Relaxed structures from a DFT study of Ta(CH3)2Cl2 adsorbed on N-terminated ε-TaN(10-11)

They can include metastable forms and reference structures, such as a clean host or a free molecule. Learned potentials proposed many of the starting structures, and made any amorphous part.

A slab (C2Cl2H6N48Ta49), relaxed in rev-vdW-DF2 with the first 56 atoms held:
107
Lattice="10.7408 0 0 0 10.4199 0 0 0 27.5" pbc="T T F"
N 3.712 1.023 6
N 9.083 3.628 6
N 3.712 6.233 6
N 9.083 8.838 6
Ta 5.541 0 6.553
Ta 0.17 2.605 6.553
Ta 5.541 5.21 6.553
Ta 0.17 7.815 6.553
Ta 2.224 0 6.961
N 7.594 0.559 6.961
Ta 7.594 2.605 6.961
N 2.224 3.164 6.961
Ta 2.224 5.21 6.961
N 7.594 5.769 6.961
Ta 7.594 7.815 6.961
N 2.224 8.374 6.961
Ta 9.648 0 7.369
Ta 4.277 2.605 7.369
Ta 9.648 5.21 7.369
Ta 4.277 7.815 7.369
N 0.735 1.023 7.922
N 6.106 3.628 7.922
N 0.735 6.233 7.922
N 6.106 8.838 7.922
N 5.292 1.023 8.447
N 10.662 3.628 8.447
N 5.292 6.233 8.447
N 10.662 8.838 8.447
Ta 7.12 0 9
Ta 1.75 2.605 9
Ta 7.12 5.21 9
Ta 1.75 7.815 9
Ta 3.803 0 9.408
N 9.174 0.559 9.408
Ta 9.174 2.605 9.408
N 3.803 3.164 9.408
Ta 3.803 5.21 9.408
N 9.174 5.769 9.408
Ta 9.174 7.815 9.408
N 3.803 8.374 9.408
Ta 0.486 0 9.816
Ta 5.857 2.605 9.816
Ta 0.486 5.21 9.816
Ta 5.857 7.815 9.816
N 2.315 1.023 10.369
N 7.685 3.628 10.369
N 2.315 6.233 10.369
N 7.685 8.838 10.369
N 6.872 1.023 10.894
N 1.501 3.628 10.894
N 6.872 6.233 10.894
N 1.501 8.838 10.894
Ta 8.7 0 11.447
Ta 3.33 2.605 11.447
Ta 8.7 5.21 11.447
Ta 3.33 7.815 11.447
N 5.383 3.158 11.846
N 0.026 5.787 11.832
Ta 5.393 10.4 11.841
N 0.016 0.557 11.854
Ta 0.023 2.602 11.859
Ta 5.392 5.203 11.862
Ta 0.007 7.824 11.857
N 5.385 8.362 11.858
Ta 7.437 2.605 12.27
Ta 2.083 5.208 12.266
Ta 7.439 7.82 12.272
Ta 2.068 10.408 12.268
N 3.908 1.006 12.785
N 9.267 3.635 12.784
N 3.9 6.228 12.791
N 9.247 8.852 12.807
N 8.422 1.015 13.349
N 3.064 3.57 13.335
N 8.428 6.204 13.361
N 3.02 8.789 13.362
Ta 10.347 0.017 13.926
Ta 4.997 2.595 13.907
Ta 10.337 5.252 13.862
Ta 4.981 7.796 13.941
Ta 6.855 0.003 14.251
N 1.652 0.581 14.325
Ta 1.505 2.593 14.281
N 7.019 3.195 14.348
Ta 6.845 5.208 14.318
N 1.652 5.781 14.294
N 6.962 8.431 14.264
Ta 1.47 7.837 14.363
Ta 3.725 0.027 14.588
Ta 9.109 2.673 14.584
Ta 3.7 5.115 14.665
Ta 9.065 7.798 14.678
N 5.371 0.977 15.155
N 5.324 6.2 15.156
N 10.665 8.849 15.15
N 0.003 3.67 15.316
Ta 1.204 4.973 16.277
H 4.25 4.132 16.472
Cl 8.072 6.636 16.562
Cl 1.754 7.366 16.924
C 3.328 4.59 16.964
H 2.985 3.7 17.526
H 3.676 5.36 17.67
C 0.365 4.597 18.253
H 10.044 4.905 18.259
H 0.386 3.511 18.474
H 0.865 5.118 19.086

A slab (C2Cl2H6N48Ta49), relaxed in rev-vdW-DF2 with the first 56 atoms held:
107
Lattice="10.7408 0 0 0 10.4199 0 0 0 27.5" pbc="T T F"
N 3.712 1.023 6
N 9.083 3.628 6
N 3.712 6.233 6
N 9.083 8.838 6
Ta 5.541 0 6.553
Ta 0.17 2.605 6.553
Ta 5.541 5.21 6.553
Ta 0.17 7.815 6.553
Ta 2.224 0 6.961
N 7.594 0.559 6.961
Ta 7.594 2.605 6.961
N 2.224 3.164 6.961
Ta 2.224 5.21 6.961
N 7.594 5.769 6.961
Ta 7.594 7.815 6.961
N 2.224 8.374 6.961
Ta 9.648 0 7.369
Ta 4.277 2.605 7.369
Ta 9.648 5.21 7.369
Ta 4.277 7.815 7.369
N 0.735 1.023 7.922
N 6.106 3.628 7.922
N 0.735 6.233 7.922
N 6.106 8.838 7.922
N 5.292 1.023 8.447
N 10.662 3.628 8.447
N 5.292 6.233 8.447
N 10.662 8.838 8.447
Ta 7.12 0 9
Ta 1.75 2.605 9
Ta 7.12 5.21 9
Ta 1.75 7.815 9
Ta 3.803 0 9.408
N 9.174 0.559 9.408
Ta 9.174 2.605 9.408
N 3.803 3.164 9.408
Ta 3.803 5.21 9.408
N 9.174 5.769 9.408
Ta 9.174 7.815 9.408
N 3.803 8.374 9.408
Ta 0.486 0 9.816
Ta 5.857 2.605 9.816
Ta 0.486 5.21 9.816
Ta 5.857 7.815 9.816
N 2.315 1.023 10.369
N 7.685 3.628 10.369
N 2.315 6.233 10.369
N 7.685 8.838 10.369
N 6.872 1.023 10.894
N 1.501 3.628 10.894
N 6.872 6.233 10.894
N 1.501 8.838 10.894
Ta 8.7 0 11.447
Ta 3.33 2.605 11.447
Ta 8.7 5.21 11.447
Ta 3.33 7.815 11.447
Ta 5.397 5.186 11.846
N 5.375 8.362 11.847
N 0.01 0.549 11.867
Ta 0.027 2.589 11.859
N 5.388 3.145 11.855
N 0.015 5.769 11.852
Ta 0.032 7.803 11.857
Ta 5.378 10.406 11.856
Ta 7.444 2.61 12.26
Ta 2.073 5.212 12.262
Ta 7.425 7.811 12.255
Ta 2.063 10.414 12.308
N 3.882 1.014 12.821
N 9.278 3.637 12.781
N 3.915 6.219 12.78
N 9.274 8.832 12.792
N 3.056 3.604 13.314
N 8.418 6.222 13.313
N 3.045 8.805 13.342
N 8.406 1.012 13.39
Ta 10.279 0.003 13.914
Ta 4.998 2.591 13.918
Ta 10.346 5.225 13.926
Ta 4.966 7.804 13.929
Ta 6.851 10.368 14.23
Ta 1.506 2.66 14.273
N 6.993 3.212 14.31
Ta 6.881 5.224 14.268
N 1.67 5.723 14.325
N 6.988 8.35 14.33
Ta 1.616 7.773 14.383
N 1.567 0.618 14.481
Ta 9.044 2.73 14.619
Ta 3.726 5.23 14.588
Ta 9.063 7.812 14.566
Ta 3.723 10.383 14.706
N 5.447 0.977 15.109
N 0.028 3.62 15.152
N 5.373 6.171 15.164
N 10.674 8.792 15.255
Cl 9.648 0.971 16.353
H 1.771 6.826 16.352
Ta 1.178 9.861 16.351
C 1.778 7.784 16.934
Cl 3.405 0.248 17.135
H 2.745 7.818 17.453
H 0.959 7.589 17.652
C 0.751 10.108 18.502
H 10.482 9.702 18.705
H 0.719 0.759 18.767
H 1.459 9.615 19.184

A slab (C2Cl2H6N48Ta49), relaxed in rev-vdW-DF2 with the first 56 atoms held:
107
Lattice="10.7408 0 0 0 10.4199 0 0 0 27.5" pbc="T T F"
N 3.712 1.023 6
N 9.083 3.628 6
N 3.712 6.233 6
N 9.083 8.838 6
Ta 5.541 0 6.553
Ta 0.17 2.605 6.553
Ta 5.541 5.21 6.553
Ta 0.17 7.815 6.553
Ta 2.224 0 6.961
N 7.594 0.559 6.961
Ta 7.594 2.605 6.961
N 2.224 3.164 6.961
Ta 2.224 5.21 6.961
N 7.594 5.769 6.961
Ta 7.594 7.815 6.961
N 2.224 8.374 6.961
Ta 9.648 0 7.369
Ta 4.277 2.605 7.369
Ta 9.648 5.21 7.369
Ta 4.277 7.815 7.369
N 0.735 1.023 7.922
N 6.106 3.628 7.922
N 0.735 6.233 7.922
N 6.106 8.838 7.922
N 5.292 1.023 8.447
N 10.662 3.628 8.447
N 5.292 6.233 8.447
N 10.662 8.838 8.447
Ta 7.12 0 9
Ta 1.75 2.605 9
Ta 7.12 5.21 9
Ta 1.75 7.815 9
Ta 3.803 0 9.408
N 9.174 0.559 9.408
Ta 9.174 2.605 9.408
N 3.803 3.164 9.408
Ta 3.803 5.21 9.408
N 9.174 5.769 9.408
Ta 9.174 7.815 9.408
N 3.803 8.374 9.408
Ta 0.486 0 9.816
Ta 5.857 2.605 9.816
Ta 0.486 5.21 9.816
Ta 5.857 7.815 9.816
N 2.315 1.023 10.369
N 7.685 3.628 10.369
N 2.315 6.233 10.369
N 7.685 8.838 10.369
N 6.872 1.023 10.894
N 1.501 3.628 10.894
N 6.872 6.233 10.894
N 1.501 8.838 10.894
Ta 8.7 0 11.447
Ta 3.33 2.605 11.447
Ta 8.7 5.21 11.447
Ta 3.33 7.815 11.447
N 0.021 0.581 11.804
Ta 5.394 5.189 11.85
N 5.378 8.362 11.843
Ta 0.018 2.613 11.855
N 5.393 3.15 11.865
N 0.017 5.765 11.851
Ta 0.026 7.803 11.857
Ta 5.388 10.408 11.863
Ta 7.451 2.612 12.284
Ta 2.071 5.205 12.269
Ta 7.431 7.798 12.261
Ta 2.063 10.417 12.283
N 3.894 1.025 12.807
N 9.264 3.64 12.809
N 3.904 6.225 12.786
N 9.248 8.823 12.772
N 3.049 3.598 13.343
N 8.421 1.006 13.369
N 8.424 6.22 13.353
N 3.055 8.79 13.372
Ta 10.288 0.008 13.807
Ta 4.999 2.612 13.936
Ta 10.359 5.234 13.925
Ta 4.993 7.812 13.907
N 1.587 0.56 14.326
N 7.009 3.208 14.318
Ta 6.862 5.211 14.27
N 1.641 5.818 14.313
Ta 1.48 7.81 14.307
N 7.007 8.369 14.325
Ta 6.855 10.38 14.253
Ta 1.512 2.603 14.358
Ta 3.734 5.215 14.584
Ta 9.098 7.896 14.591
Ta 9.142 2.6 14.67
Ta 3.755 10.394 14.655
N 0.017 3.665 15.134
N 5.385 0.954 15.162
N 5.367 6.194 15.158
N 0.001 8.899 15.279
Ta 0.409 0.342 16.307
H 2.221 2.905 16.474
Cl 2.677 9.225 16.602
C 1.796 1.965 16.944
Cl 9.082 1.693 17.002
H 2.685 1.541 17.436
H 1.111 2.362 17.722
H 9.529 9.377 18.111
C 10.57 9.747 18.166
H 0.475 8.876 18.37
H 10.617 10.416 19.044

A slab (C2Cl2H6N48Ta49), relaxed in rev-vdW-DF2 with the first 56 atoms held:
107
Lattice="10.7408 0 0 0 10.4199 0 0 0 27.5" pbc="T T F"
N 3.712 1.023 6
N 9.083 3.628 6
N 3.712 6.233 6
N 9.083 8.838 6
Ta 5.541 0 6.553
Ta 0.17 2.605 6.553
Ta 5.541 5.21 6.553
Ta 0.17 7.815 6.553
Ta 2.224 0 6.961
N 7.594 0.559 6.961
Ta 7.594 2.605 6.961
N 2.224 3.164 6.961
Ta 2.224 5.21 6.961
N 7.594 5.769 6.961
Ta 7.594 7.815 6.961
N 2.224 8.374 6.961
Ta 9.648 0 7.369
Ta 4.277 2.605 7.369
Ta 9.648 5.21 7.369
Ta 4.277 7.815 7.369
N 0.735 1.023 7.922
N 6.106 3.628 7.922
N 0.735 6.233 7.922
N 6.106 8.838 7.922
N 5.292 1.023 8.447
N 10.662 3.628 8.447
N 5.292 6.233 8.447
N 10.662 8.838 8.447
Ta 7.12 0 9
Ta 1.75 2.605 9
Ta 7.12 5.21 9
Ta 1.75 7.815 9
Ta 3.803 0 9.408
N 9.174 0.559 9.408
Ta 9.174 2.605 9.408
N 3.803 3.164 9.408
Ta 3.803 5.21 9.408
N 9.174 5.769 9.408
Ta 9.174 7.815 9.408
N 3.803 8.374 9.408
Ta 0.486 0 9.816
Ta 5.857 2.605 9.816
Ta 0.486 5.21 9.816
Ta 5.857 7.815 9.816
N 2.315 1.023 10.369
N 7.685 3.628 10.369
N 2.315 6.233 10.369
N 7.685 8.838 10.369
N 6.872 1.023 10.894
N 1.501 3.628 10.894
N 6.872 6.233 10.894
N 1.501 8.838 10.894
Ta 8.7 0 11.447
Ta 3.33 2.605 11.447
Ta 8.7 5.21 11.447
Ta 3.33 7.815 11.447
N 0.007 0.547 11.843
N 5.391 3.186 11.804
Ta 0.024 7.794 11.85
Ta 0.018 2.593 11.863
Ta 5.388 5.218 11.855
N 0.023 5.755 11.865
N 5.388 8.37 11.851
Ta 5.397 10.408 11.857
Ta 7.433 2.602 12.283
Ta 2.08 5.217 12.284
Ta 7.442 7.809 12.269
Ta 2.061 10.403 12.261
N 3.877 1.008 12.771
N 9.264 3.63 12.807
N 3.893 6.245 12.809
N 9.274 8.83 12.786
N 8.419 6.203 13.344
N 8.426 0.975 13.372
N 3.051 3.611 13.369
N 3.054 8.825 13.353
Ta 4.917 2.613 13.807
Ta 10.37 5.217 13.935
Ta 4.989 7.838 13.925
Ta 10.364 10.417 13.907
N 1.637 0.554 14.325
Ta 1.485 2.565 14.253
N 6.958 3.164 14.326
N 1.639 5.813 14.319
Ta 1.492 7.816 14.271
N 7.012 8.423 14.313
Ta 6.85 10.415 14.307
Ta 6.883 5.208 14.359
Ta 3.727 0.081 14.591
Ta 9.105 7.82 14.584
Ta 9.126 2.579 14.655
Ta 3.771 5.205 14.671
N 5.387 6.27 15.134
N 0.015 3.558 15.162
N 10.737 8.799 15.158
N 5.371 1.085 15.278
Ta 5.783 2.945 16.307
H 7.578 5.519 16.478
Cl 8.049 1.405 16.601
C 7.173 4.567 16.941
Cl 3.717 4.299 17.004
H 8.073 4.149 17.42
H 6.49 4.946 17.73
H 4.164 1.561 18.114
C 5.205 1.929 18.167
H 5.849 1.057 18.366
H 5.258 2.596 19.046
